Relaxed structures from a DFT study of N on C's site next to Si on C's site in C (Fd-3m)

They can include metastable forms and reference structures, such as a clean host or a free molecule. Learned potentials proposed many of the starting structures, and made any amorphous part.

A periodic cell (C254NSi, charge +1), relaxed in HSE06:
256
Lattice="-7.0913 7.0913 7.0913 7.0913 -7.0913 7.0913 7.0913 7.0913 -7.0913" pbc="T T T"
C 6.196 7.97 -4.432
C 7.86 6.104 -4.332
C 5.307 5.313 -3.54
C 8.853 5.288 -3.515
C 7.054 7.079 -3.507
C 4.425 4.429 -2.656
C 4.429 7.975 -2.659
C 7.975 4.41 -2.637
C 6.178 6.203 -2.633
C 3.545 1.776 -1.776
C 5.316 3.544 -1.771
C 8.862 3.535 -1.762
C 3.542 5.319 -1.771
C 7.086 5.314 -1.762
C 1.772 7.091 -1.773
C 5.305 7.089 -1.759
C 3.545 8.861 -1.776
C 9.749 0.886 -0.887
C 4.431 2.658 -0.886
C 7.978 2.653 -0.881
C 11.517 2.663 -0.89
C 2.657 4.436 -0.888
C 6.201 4.429 -0.881
C 9.749 4.431 -0.884
C 0.886 6.207 -0.887
C 4.424 6.205 -0.879
C 7.976 6.203 -0.882
C 2.659 7.976 -0.887
C 6.202 7.976 -0.882
C 0.888 9.746 -0.889
C 4.435 9.745 -0.89
C 2.661 11.497 -0.914
C 7.093 -0.001 -0.001
C 10.633 0 0
C 1.766 1.809 -0.036
C 5.323 1.774 -0.001
C 8.863 1.77 0.003
C 12.398 1.777 -0.004
C 3.545 3.548 -0.003
C 7.092 3.544 0.003
C 10.634 3.547 0
C 1.772 5.322 0
C 5.316 5.319 0.003
C 0.002 7.092 0.003
C 3.542 7.091 0.003
C 1.773 8.862 -0.001
C 5.32 8.861 0.001
C 3.55 10.626 -0.006
C 1.784 12.371 -0.038
N 0.789 0.983 0.789
C 9.749 -0.885 0.888
C 13.287 -0.886 0.894
C 4.444 0.887 0.885
C 7.978 0.885 0.887
C 11.516 0.888 0.885
C 2.659 2.668 0.894
C 6.209 2.662 0.888
C 9.749 2.659 0.886
C 0.885 4.439 0.885
C 4.433 4.435 0.889
C 7.978 4.432 0.887
C -0.887 6.207 0.886
C 2.658 6.207 0.888
C 6.204 6.205 0.888
C 0.887 7.977 0.887
C 4.431 7.977 0.887
C -0.889 9.746 0.888
C 2.661 9.746 0.884
C 0.885 11.511 0.885
C 7.093 -1.773 1.772
C 10.634 -1.773 1.773
Si 1.782 -0.009 1.782
C 5.325 0 1.772
C 8.863 0 1.773
C 12.4 0 1.773
C -0.036 1.809 1.766
C 3.584 1.81 1.784
C 7.093 1.773 1.773
C 10.633 1.773 1.772
C 8.864 3.546 1.773
C 1.773 3.555 1.773
C 5.332 3.559 1.775
C -0.001 5.322 1.772
C 3.546 5.321 1.773
C 7.094 5.322 1.773
C -1.773 7.091 1.773
C 1.773 7.092 1.773
C 5.318 7.091 1.773
C -0.001 8.862 1.773
C 3.546 8.862 1.772
C 1.772 10.63 1.772
C -0.038 12.371 1.784
C 9.748 -2.66 2.659
C 4.44 -0.885 2.658
C 7.978 -0.886 2.659
C 11.517 -0.889 2.662
C 6.209 0.888 2.661
C 9.748 0.885 2.658
C 0.894 2.668 2.659
C 4.458 2.686 2.661
C 7.979 2.66 2.659
C 11.519 2.66 2.657
C -0.888 4.436 2.657
C 2.662 4.438 2.662
C 6.212 4.44 2.659
C 0.888 6.207 2.658
C 4.432 6.207 2.659
C -0.887 7.976 2.659
C 2.659 7.977 2.659
C 0.884 9.746 2.661
C 4.433 9.748 2.657
C -0.914 11.497 2.661
C 2.658 11.515 2.658
C 2.76 1.004 2.76
C 5.321 -1.773 3.546
C 8.863 -1.771 3.544
C 7.093 0 3.546
C 10.634 -0.001 3.546
C -1.776 1.776 3.545
C 8.864 1.769 3.542
C -0.003 3.548 3.545
C 7.094 3.548 3.545
C 10.636 3.544 3.542
C -1.771 5.319 3.542
C 1.773 5.321 3.546
C 5.32 5.322 3.545
C 0.003 7.091 3.542
C 3.544 7.092 3.544
C -1.776 8.861 3.545
C 1.772 8.862 3.546
C 5.317 8.864 3.543
C 3.546 10.634 3.546
C 3.576 0.011 3.576
C 1.784 1.81 3.584
C 5.329 1.778 3.55
C 3.551 3.557 3.551
C -0.006 10.626 3.55
C 4.43 -2.658 4.43
C 7.976 -2.655 4.427
C 2.658 -0.885 4.44
C 6.207 -0.885 4.433
C 9.748 -0.886 4.432
C 0.885 0.887 4.444
C 7.978 0.886 4.432
C -0.886 2.658 4.431
C 6.21 2.662 4.435
C 9.75 2.652 4.424
C -2.656 4.429 4.425
C 0.889 4.435 4.433
C 4.435 4.439 4.435
C 7.98 4.431 4.429
C -0.879 6.205 4.424
C 2.659 6.207 4.432
C 6.204 6.207 4.428
C -2.659 7.975 4.429
C 0.887 7.977 4.432
C 4.427 7.979 4.427
C -0.89 9.745 4.435
C 2.657 9.748 4.433
C 4.454 0.889 4.454
C 2.661 2.686 4.459
C 5.316 -3.543 5.316
C 8.864 -3.536 5.309
C 3.546 -1.773 5.321
C 7.092 -1.77 5.317
C 1.772 0 5.325
C 5.329 0.002 5.329
C -0.001 1.774 5.324
C 3.55 1.778 5.329
C 7.094 1.772 5.32
C -1.771 3.544 5.316
C 5.32 3.548 5.32
C 8.866 3.532 5.305
C 1.775 3.559 5.332
C -3.54 5.313 5.307
C 0.002 5.319 5.316
C 3.545 5.322 5.32
C 7.088 5.319 5.316
C -1.759 7.089 5.305
C 1.773 7.091 5.318
C 5.308 7.091 5.309
C 0.001 8.861 5.32
C 3.543 8.864 5.317
C 7.971 -4.412 6.185
C 6.201 -2.653 6.201
C 4.433 -0.885 6.207
C 2.661 0.888 6.21
C 6.21 0.886 6.211
C 0.888 2.662 6.209
C 4.435 2.662 6.211
C -0.881 4.429 6.202
C 2.659 4.44 6.212
C 6.206 4.432 6.206
C -2.633 6.203 6.178
C 0.888 6.205 6.204
C 4.428 6.207 6.204
C -4.432 7.97 6.196
C -0.882 7.976 6.202
C 6.185 7.984 6.185
C 7.087 -3.534 7.087
C 1.772 -1.773 7.093
C 5.317 -1.77 7.092
C -0.001 -0.001 7.094
C 3.546 0 7.093
C 1.773 1.773 7.094
C 5.32 1.772 7.094
C 0.002 3.544 7.092
C 3.545 3.548 7.094
C 7.09 3.54 7.09
C -1.762 5.314 7.086
C 1.773 5.322 7.094
C 5.315 5.319 7.088
C -3.507 7.079 7.054
C 7.055 7.098 7.055
C -4.332 6.104 7.86
C 6.184 -4.412 7.971
C 4.427 -2.655 7.976
C 2.659 -0.886 7.978
C 0.887 0.885 7.979
C 4.431 0.886 7.979
C -0.881 2.653 7.978
C 2.659 2.66 7.979
C -2.637 4.41 7.975
C 0.887 4.432 7.978
C 4.429 4.431 7.981
C -0.882 6.203 7.976
C 5.308 -3.536 8.864
C 3.544 -1.771 8.863
C 1.773 0 8.864
C 0.002 1.77 8.863
C 3.542 1.77 8.864
C -1.762 3.535 8.862
C 1.772 3.546 8.864
C 5.305 3.532 8.866
C -3.515 5.288 8.853
C 2.659 -2.66 9.748
C 0.888 -0.885 9.749
C 4.432 -0.886 9.748
C -0.887 0.886 9.749
C 2.658 0.885 9.749
C 0.886 2.659 9.749
C -0.884 4.431 9.749
C 4.424 2.652 9.75
C 1.773 -1.773 10.634
C -0.001 0 10.634
C 3.546 -0.001 10.634
C 1.772 1.773 10.634
C 0 3.547 10.634
C 3.542 3.544 10.636
C 2.662 -0.89 11.517
C 0.885 0.888 11.517
C -0.89 2.663 11.517
C 2.657 2.66 11.52
C 1.773 0 12.4
C -0.004 1.777 12.398
C 0.894 -0.886 13.287

A periodic cell (C254NSi, net moment 1 μB), relaxed in HSE06:
256
Lattice="-7.0913 7.0913 7.0913 7.0913 -7.0913 7.0913 7.0913 7.0913 -7.0913" pbc="T T T"
C 7.858 6.11 -4.349
C 5.308 5.313 -3.543
C 8.849 5.295 -3.526
C 7.057 7.083 -3.517
C 6.201 2.654 -2.656
C 9.75 2.658 -2.658
C 4.426 4.431 -2.657
C 4.435 7.977 -2.664
C 7.975 4.414 -2.643
C 6.181 6.206 -2.639
C 3.537 1.778 -1.767
C 7.091 1.772 -1.771
C 5.317 3.546 -1.772
C 8.862 3.537 -1.764
C 3.544 5.323 -1.773
C 7.087 5.317 -1.767
C 1.774 7.093 -1.775
C 5.308 7.092 -1.763
C 3.548 8.861 -1.779
C 2.645 0.889 -0.876
C 6.207 0.887 -0.887
C 9.75 0.887 -0.886
C 4.432 2.664 -0.883
C 7.978 2.655 -0.882
C 2.662 4.444 -0.887
C 6.204 4.433 -0.883
C 9.751 4.43 -0.885
C 0.887 6.209 -0.887
C 4.428 6.209 -0.882
C 7.977 6.204 -0.884
C 2.661 7.977 -0.889
C 4.435 9.746 -0.89
C 2.658 11.493 -0.914
C 7.092 0.001 0.001
C 5.322 1.776 -0.001
C 8.865 1.771 0.002
C 1.783 1.865 0.003
C 7.093 3.546 0.001
C 3.562 3.571 0.002
C 1.774 5.328 0
C 5.322 5.327 0.002
C 0.002 7.093 0.003
C 3.544 7.094 0.002
C 1.774 8.861 -0.002
C 3.549 10.626 -0.007
C 1.777 12.363 -0.045
C 6.207 -0.887 0.886
C 9.749 -0.886 0.888
C 4.44 0.89 0.887
C 7.979 0.885 0.886
C 11.525 0.885 0.884
N 0.917 1.187 0.917
C 2.689 2.709 0.891
C 6.209 2.662 0.886
C 9.752 2.658 0.885
C 0.888 4.448 0.888
C 4.443 4.448 0.888
C 7.979 4.432 0.886
C -0.888 6.209 0.888
C 2.66 6.212 0.887
C 6.208 6.209 0.887
C 0.887 7.977 0.887
C 4.433 7.979 0.887
C 2.66 9.746 0.884
C 0.882 11.506 0.882
Si 1.744 0.032 1.744
C 7.092 -1.773 1.774
C 5.322 0.001 1.772
C 8.864 -0.001 1.772
C 12.413 -0.004 1.76
C 3.583 1.813 1.786
C 7.094 1.771 1.77
C 10.639 1.772 1.77
C 0.003 1.865 1.783
C 8.866 3.544 1.77
C 1.782 3.577 1.782
C 5.333 3.561 1.773
C -0.001 5.328 1.774
C 3.55 5.329 1.774
C 7.095 5.322 1.772
C -1.776 7.093 1.774
C 1.772 7.095 1.773
C 5.32 7.094 1.773
C -0.003 8.861 1.774
C 3.546 8.863 1.772
C 1.77 10.629 1.77
C -0.045 12.363 1.778
C -0.877 0.889 2.645
C 6.206 -2.661 2.66
C 9.747 -2.659 2.66
C 4.436 -0.883 2.658
C 7.978 -0.885 2.658
C 11.523 -0.888 2.656
C 6.208 0.887 2.659
C 9.752 0.884 2.655
C 0.89 2.709 2.689
C 4.458 2.686 2.661
C 7.979 2.654 2.652
C -0.888 4.444 2.662
C 6.213 4.437 2.655
C 2.665 4.45 2.666
C 0.887 6.212 2.66
C 4.433 6.21 2.658
C -0.889 7.977 2.661
C 2.657 7.979 2.657
C 0.883 9.746 2.661
C -0.915 11.493 2.659
C 2.655 11.518 2.655
C 2.763 0.989 2.764
C 7.091 -3.546 3.548
C 10.632 -3.548 3.547
C 5.319 -1.773 3.545
C 8.863 -1.77 3.543
C 7.093 0 3.544
C 10.638 0 3.541
C -1.767 1.778 3.537
C 5.329 1.776 3.549
C 8.866 1.767 3.539
C 7.095 3.537 3.535
C -1.773 5.323 3.545
C 5.319 5.32 3.541
C 8.863 5.315 3.542
C 0.001 7.094 3.545
C 3.541 7.094 3.541
C 7.09 7.09 3.544
C -1.779 8.861 3.549
C 1.772 8.863 3.546
C 5.317 8.863 3.546
C -0.007 10.626 3.549
C 3.544 10.636 3.545
C 3.579 0.016 3.579
C 1.786 1.813 3.583
C 0.001 3.571 3.563
C 3.551 3.559 3.551
C 1.773 5.329 3.55
C 6.205 -4.435 4.436
C 9.746 -4.429 4.433
C 4.431 -2.659 4.431
C 7.977 -2.652 4.428
C 2.658 -0.883 4.436
C 6.207 -0.884 4.433
C 9.751 -0.884 4.429
C 0.886 0.89 4.44
C 7.979 0.885 4.429
C 9.752 2.649 4.421
C -0.884 2.664 4.433
C 6.209 2.657 4.431
C -2.658 4.431 4.426
C 0.887 4.448 4.444
C 4.434 4.436 4.434
C 7.977 4.412 4.413
C -0.882 6.209 4.428
C 2.657 6.21 4.433
C 6.201 6.199 4.422
C -2.664 7.977 4.435
C 0.886 7.979 4.433
C 4.422 7.976 4.422
C 4.456 0.887 4.456
C 2.661 2.686 4.459
C 7.093 -5.325 5.325
C 5.319 -3.545 5.319
C 8.863 -3.53 5.311
C 3.545 -1.773 5.32
C 7.091 -1.768 5.316
C 1.772 0.001 5.322
C 5.33 0.002 5.33
C -0.001 1.776 5.322
C 3.549 1.776 5.329
C 7.094 1.769 5.318
C -1.772 3.546 5.317
C 5.316 3.539 5.317
C 8.866 3.526 5.3
C 1.773 3.561 5.334
C -3.544 5.313 5.308
C 0.001 5.327 5.323
C 3.54 5.32 5.319
C 7.089 5.286 5.288
C -1.764 7.092 5.308
C 1.772 7.094 5.32
C 5.298 7.089 5.299
C 3.545 8.863 5.317
C 4.436 -4.435 6.205
C 7.977 -4.402 6.192
C 6.202 -2.65 6.203
C 4.432 -0.884 6.207
C -0.888 0.887 6.207
C 2.658 0.887 6.209
C 6.21 0.885 6.211
C 0.886 2.662 6.209
C 4.43 2.657 6.21
C 7.978 2.651 6.2
C -0.883 4.433 6.204
C 2.655 4.437 6.213
C 6.198 4.416 6.198
C -2.639 6.206 6.181
C 0.886 6.209 6.208
C 4.421 6.199 6.201
C 7.961 6.164 6.175
C 6.191 7.951 6.192
C 6.947 6.914 6.947
C 5.325 -5.325 7.093
C 3.547 -3.546 7.091
C 7.088 -3.525 7.088
C 1.773 -1.773 7.092
C 5.316 -1.768 7.092
C 0.001 0.001 7.093
C 3.544 0 7.093
C -1.771 1.772 7.091
C 1.769 1.771 7.094
C 5.317 1.769 7.094
C 0 3.546 7.093
C 3.535 3.537 7.095
C 7.087 3.533 7.087
C -1.767 5.317 7.087
C 1.772 5.322 7.096
C 5.288 5.286 7.089
C -3.517 7.083 7.057
C 3.544 7.09 7.09
C -4.35 6.11 7.858
C 6.192 -4.402 7.977
C 4.428 -2.652 7.978
C 2.657 -0.885 7.978
C 0.886 0.885 7.979
C 4.429 0.885 7.98
C -0.882 2.655 7.979
C 2.652 2.654 7.98
C 6.2 2.651 7.979
C -2.643 4.414 7.975
C 0.886 4.432 7.98
C 4.413 4.412 7.978
C 6.174 6.164 7.961
C -3.526 5.295 8.85
C 5.311 -3.53 8.864
C 3.543 -1.77 8.863
C 1.771 -0.001 8.865
C 0.001 1.771 8.865
C 3.538 1.767 8.867
C -1.765 3.537 8.863
C 1.77 3.544 8.866
C 5.299 3.526 8.866
C 3.542 5.315 8.863
C 4.432 -4.429 9.746
C 2.66 -2.659 9.748
C 0.887 -0.886 9.749
C -2.658 2.658 9.75
C 4.429 -0.884 9.752
C -0.886 0.887 9.751
C 2.655 0.884 9.752
C 4.421 2.649 9.752
C 0.885 2.658 9.753
C 3.546 -3.548 10.632
C 3.541 0 10.639
C 1.77 1.772 10.639
C 2.656 -0.888 11.524
C 0.883 0.885 11.525
C 1.76 -0.004 12.414

A periodic cell (C254NSi, charge -1), relaxed in HSE06:
256
Lattice="-7.0913 7.0913 7.0913 7.0913 -7.0913 7.0913 7.0913 7.0913 -7.0913" pbc="T T T"
C 7.85 6.106 -4.364
C 5.308 5.308 -3.545
C 8.843 5.301 -3.541
C 7.057 7.082 -3.528
C 9.754 2.657 -2.656
C 4.426 4.431 -2.658
C 4.438 7.978 -2.668
C 7.975 4.415 -2.649
C 6.181 6.207 -2.645
C 3.531 1.78 -1.763
C 7.091 1.77 -1.768
C 10.646 1.771 -1.767
C 5.318 3.546 -1.772
C 8.863 3.538 -1.767
C 3.546 5.329 -1.775
C 7.088 5.317 -1.771
C 5.31 7.093 -1.767
C 3.551 8.859 -1.782
C 2.633 0.894 -0.87
C 6.205 0.887 -0.885
C 9.756 0.887 -0.883
C 4.433 2.67 -0.883
C 7.979 2.656 -0.882
C 6.206 4.435 -0.885
C 2.667 4.456 -0.89
C 4.431 6.214 -0.884
C 2.662 7.977 -0.891
C 4.437 9.743 -0.89
C 2.663 11.475 -0.919
C 1.787 12.337 -0.06
C 7.091 0.002 0.003
C 5.317 1.776 -0.001
C 8.867 1.771 0.001
C 1.794 1.938 0.006
C 7.093 3.546 0
C 3.581 3.596 0.001
C 1.776 5.337 -0.001
C 5.33 5.334 0.002
C 0 7.095 0
C 3.547 7.097 0.001
C 1.774 8.859 -0.003
C 3.552 10.618 -0.009
C 6.202 -0.886 0.886
C 9.751 -0.888 0.887
C 4.43 0.89 0.883
C 7.978 0.886 0.885
C 11.535 0.88 0.886
C 2.714 2.749 0.881
C 6.206 2.662 0.885
C 9.755 2.658 0.884
C 7.979 4.432 0.885
C 0.89 4.462 0.89
C 4.454 4.462 0.887
C 2.663 6.217 0.889
C 6.213 6.213 0.887
C 0.887 7.977 0.887
C 4.436 7.979 0.888
C 2.662 9.741 0.885
C 0.88 11.493 0.881
N 0.989 1.419 0.989
Si 1.581 0.038 1.581
C 7.089 -1.773 1.773
C 5.313 0.001 1.768
C 8.865 -0.001 1.769
C 12.422 -0.016 1.755
C 3.563 1.807 1.776
C 7.091 1.77 1.766
C 10.644 1.77 1.769
C 0.006 1.938 1.794
C 8.866 3.543 1.768
C 1.788 3.601 1.789
C 5.33 3.56 1.772
C -0.001 5.337 1.776
C 3.556 5.338 1.777
C 7.096 5.321 1.772
C 1.776 7.098 1.776
C 5.324 7.096 1.776
C -0.004 8.859 1.774
C 3.549 8.862 1.775
C 1.769 10.624 1.77
C -0.06 12.337 1.788
C -0.87 0.894 2.634
C 7.978 2.65 2.648
C 6.203 -2.661 2.661
C 9.746 -2.66 2.659
C 4.422 -0.883 2.65
C 7.977 -0.884 2.654
C 11.526 -0.892 2.653
C 2.704 0.95 2.705
C 6.202 0.887 2.654
C 9.754 0.883 2.652
C 0.881 2.749 2.715
C 4.446 2.679 2.656
C 6.212 4.434 2.656
C 9.75 4.431 2.655
C -0.89 4.456 2.667
C 2.669 4.463 2.669
C 0.888 6.217 2.663
C 4.439 6.213 2.663
C -0.891 7.977 2.663
C 2.664 7.979 2.664
C 0.884 9.741 2.662
C -0.919 11.475 2.664
C 2.651 11.52 2.651
C 5.312 -1.771 3.54
C 8.862 -1.766 3.539
C 7.089 0.001 3.54
C 10.641 -0.001 3.537
C -1.763 1.78 3.532
C 5.32 1.774 3.542
C 8.866 1.764 3.534
C 7.094 3.53 3.53
C 10.637 3.543 3.539
C 3.548 3.558 3.549
C -1.776 5.329 3.547
C 5.321 5.319 3.545
C 8.861 5.31 3.542
C 0.001 7.097 3.548
C 1.775 8.862 3.55
C 3.543 10.637 3.544
C 7.091 -3.546 3.551
C 3.55 0.017 3.551
C 1.775 1.807 3.564
C 0.001 3.596 3.581
C 1.776 5.338 3.556
C 3.552 7.096 3.553
C 7.092 7.088 3.551
C -1.782 8.859 3.551
C -0.009 10.618 3.552
C 6.211 -4.439 4.448
C 9.744 -4.425 4.433
C 4.43 -2.659 4.43
C 7.978 -2.643 4.424
C 2.65 -0.883 4.423
C 6.201 -0.882 4.427
C 9.753 -0.881 4.426
C 0.883 0.89 4.431
C 4.438 0.886 4.438
C 7.977 0.884 4.425
C 9.752 2.645 4.417
C -0.883 2.67 4.434
C 2.655 2.679 4.447
C 6.204 2.651 4.425
C -2.658 4.431 4.426
C 4.433 4.433 4.434
C 7.975 4.4 4.406
C -0.884 6.214 4.432
C 2.662 6.213 4.439
C 6.209 6.192 4.432
C -2.669 7.978 4.438
C 0.888 7.979 4.436
C 4.441 7.973 4.442
C -0.89 9.743 4.438
C 0.886 4.462 4.454
C 7.108 -5.328 5.347
C 5.321 -3.545 5.322
C 8.865 -3.514 5.305
C 3.54 -1.771 5.313
C 7.089 -1.761 5.312
C 1.768 0.001 5.314
C 5.319 0.003 5.32
C 8.865 0.003 5.313
C -0.001 1.776 5.318
C 3.542 1.774 5.32
C 7.09 1.766 5.313
C -1.773 3.546 5.318
C 5.314 3.532 5.314
C 8.867 3.516 5.294
C 1.772 3.56 5.331
C -3.545 5.308 5.308
C 0.001 5.334 5.33
C 3.545 5.319 5.322
C 7.093 5.268 5.282
C -1.768 7.093 5.311
C 1.776 7.096 5.325
C 5.332 7.084 5.333
C 4.447 -4.439 6.211
C 7.984 -4.374 6.184
C 2.66 -2.661 6.204
C 6.201 -2.641 6.201
C 0.885 -0.886 6.203
C 4.426 -0.882 6.201
C 7.978 -0.877 6.201
C -0.886 0.887 6.205
C 2.654 0.887 6.203
C 6.204 0.884 6.205
C 7.977 2.645 6.197
C 0.884 2.662 6.207
C 4.425 2.651 6.205
C -0.885 4.435 6.206
C 2.655 4.434 6.212
C 6.195 4.404 6.195
C 7.958 6.122 6.173
C -2.646 6.207 6.182
C 0.886 6.213 6.213
C 4.431 6.192 6.21
C 6.252 7.928 6.252
C 5.346 -5.328 7.109
C 3.551 -3.546 7.092
C 7.087 -3.507 7.087
C 1.773 -1.773 7.089
C 5.312 -1.761 7.089
C 0.003 0.002 7.091
C 3.539 0.001 7.089
C -1.769 1.77 7.091
C 1.766 1.77 7.092
C 5.313 1.766 7.091
C -0.001 3.546 7.093
C 3.529 3.53 7.094
C 7.085 3.524 7.085
C -1.772 5.317 7.088
C 1.772 5.321 7.096
C 5.282 5.268 7.094
C 7.054 6.865 7.054
C -3.529 7.082 7.057
C 3.551 7.088 7.092
C -4.364 6.106 7.851
C 6.184 -4.374 7.985
C 4.423 -2.643 7.978
C 2.654 -0.884 7.977
C 6.201 -0.877 7.978
C 0.884 0.886 7.979
C 4.424 0.884 7.978
C 2.647 2.65 7.978
C 6.196 2.645 7.977
C -0.883 2.656 7.98
C -2.649 4.415 7.975
C 0.884 4.432 7.98
C 4.406 4.4 7.976
C 6.172 6.122 7.959
C -3.541 5.301 8.843
C 5.304 -3.514 8.865
C 3.539 -1.766 8.863
C 1.768 -0.001 8.866
C 5.312 0.003 8.866
C 0.001 1.771 8.867
C 3.533 1.764 8.867
C -1.767 3.538 8.864
C 1.768 3.543 8.866
C 5.294 3.516 8.867
C 3.541 5.31 8.862
C 4.433 -4.425 9.744
C 0.887 -0.888 9.752
C 4.425 -0.881 9.753
C -0.883 0.887 9.756
C 2.651 0.883 9.754
C 4.417 2.645 9.753
C -2.656 2.657 9.754
C 0.884 2.658 9.755
C 3.537 -0.001 10.642
C -1.768 1.771 10.646
C 1.768 1.77 10.644
C 3.539 3.543 10.638
C 2.653 -0.892 11.526
C 0.886 0.88 11.535
C 1.754 -0.016 12.422
